Relaxed structures: PbSnO3/SrZrO3 on SrZrO3(001)

Each layer is strained to the substrate's lattice, and an alloy is one ordered cell. In a superlattice, the layers' middles were held while the interfaces relaxed.

Bulk PbSnO3, strained in its (001) plane, started from a⁻a⁻c⁻ tilts (PbSnO3), relaxed in r2SCAN:
{"group": "C2/c", "cell": {"a": 9.925, "b": 5.812, "c": 5.812, "beta": 125.84}, "sites": [["O", "4e", 0, 0.1824, 0.25], ["O", "8f", 0.2084, 0.4999, 0.2083], ["Pb", "4e", 0, 0.2659, 0.75], ["Sn", "4d", 0.25, 0.25, 0.5]]}

A superlattice of the two layers (72 O, 11 Pb, 11 Sn, 13 Sr and 13 Zr atoms), relaxed in r2SCAN:
120
Lattice="5.812 0 0 0 5.812 0 0 0 48.8167" pbc="T T T"
O 4.204 1.266 0.201
O 4.543 4.194 0.181
Pb 2.986 0.175 2.013
O 2.603 2.798 2.026
Pb 5.731 3.096 2.006
O 0.353 5.66 1.995
O 4.299 1.372 3.716
O 4.435 4.28 3.715
Sn 0.004 0.019 4.021
Sn 2.911 2.922 4.034
O 1.459 1.436 4.335
O 1.458 4.352 4.341
Pb 2.819 0.122 6.032
O 3.293 2.815 6.038
Pb 0.084 3.042 6.03
O 5.433 5.708 6.035
O 1.453 1.453 7.712
O 1.453 4.359 7.712
Sn 0 0 8.047
Sn 2.906 2.906 8.047
O 4.359 1.453 8.382
O 4.359 4.359 8.382
Pb 2.998 0.001 10.059
O 2.513 2.905 10.059
Pb 5.72 2.907 10.059
O 0.393 5.811 10.059
O 4.359 1.453 11.736
O 4.359 4.359 11.736
Sn 0 0 12.07
Sn 2.906 2.906 12.07
O 1.453 1.453 12.405
O 1.453 4.359 12.405
O 5.419 0.001 14.082
Pb 0.092 2.905 14.082
O 3.299 2.907 14.082
Pb 2.814 5.811 14.082
O 1.423 1.478 15.76
O 1.478 4.38 15.764
Sn 2.908 2.903 16.093
Sn 0 5.797 16.093
O 4.333 1.422 16.426
O 4.391 4.324 16.428
O 0.381 0.078 18.107
Pb 5.73 2.807 18.105
O 2.503 2.897 18.102
Pb 3.004 5.79 18.112
O 4.261 1.367 19.812
O 4.41 4.31 19.802
Sn 2.898 2.926 20.111
Sn 0.009 5.793 20.119
O 1.362 1.542 20.461
O 1.555 4.466 20.456
Sr 2.892 0.12 22.118
O 5.422 0.059 22.121
Pb 0.093 2.848 22.116
O 3.253 2.83 22.121
O 1.246 1.679 23.915
O 1.708 4.619 23.933
Zr 2.921 2.91 24.195
Zr 0.007 5.777 24.189
O 4.164 1.263 24.494
O 4.549 4.185 24.545
O 0.424 0.116 26.233
Sr 5.786 2.723 26.237
O 2.482 2.995 26.237
Sr 2.938 5.652 26.231
O 4.156 1.245 27.974
O 4.569 4.149 27.968
Zr 2.91 2.906 28.29
Zr 5.811 5.81 28.29
O 1.25 1.657 28.61
O 1.661 4.565 28.604
Sr 2.871 0.169 30.34
O 3.339 2.802 30.342
Sr 0.036 3.073 30.34
O 5.381 5.706 30.341
O 1.249 1.658 32.071
O 1.657 4.564 32.071
Zr 0 0 32.394
Zr 2.906 2.906 32.394
O 4.155 1.248 32.716
O 4.563 4.154 32.716
O 0.433 0.105 34.446
Sr 5.776 2.737 34.446
O 2.473 3.011 34.446
Sr 2.942 5.643 34.446
O 4.155 1.248 36.177
O 4.563 4.154 36.177
Zr 0 0 36.499
Zr 2.906 2.906 36.499
O 1.249 1.658 36.822
O 1.657 4.564 36.822
Sr 2.87 0.169 38.552
O 3.339 2.801 38.552
Sr 0.036 3.075 38.552
O 5.379 5.707 38.552
O 1.248 1.659 40.28
O 1.656 4.566 40.279
Zr 5.81 0.001 40.602
Zr 2.906 2.908 40.599
O 4.153 1.249 40.923
O 4.563 4.155 40.923
O 2.472 3.017 42.647
O 0.428 0.109 42.653
Sr 5.776 2.739 42.655
Sr 2.937 5.646 42.653
O 4.145 1.247 44.387
O 4.567 4.153 44.394
Zr 0.001 0.002 44.702
Zr 2.896 2.908 44.691
O 1.235 1.676 45.003
O 1.665 4.58 45.004
O 3.308 2.816 46.747
O 5.4 5.738 46.75
Sr 2.876 0.161 46.755
Sr 0.011 3.057 46.758
O 1.321 1.561 48.45
O 1.56 4.488 48.44
Sn 0.006 0.025 48.764
Zr 2.878 2.943 48.77
